Relaxed surfaces of RuPt (R-3m)

Miller indices refer to the conventional cell with roughly a = 2.7 Å, c = 26.7 Å. A slab's termination, or an adsorbate's site, needn't be the most stable one. Unless it was free, the lattice is the bulk crystal's, which may come from another functional.

A (0001) slab (4 Pt and 4 Ru atoms), relaxed in r2SCAN:
8
Lattice="2.7166 0 0 -1.3583 2.3527 0 0 0 30.0855" pbc="T T F"
Pt 0 0 7.204
Ru 0 1.568 9.501
Ru 1.358 0.784 11.517
Pt 0 0 13.83
Pt 0 1.568 16.256
Ru 1.358 0.784 18.569
Ru 0 0 20.585
Pt 0 1.568 22.882
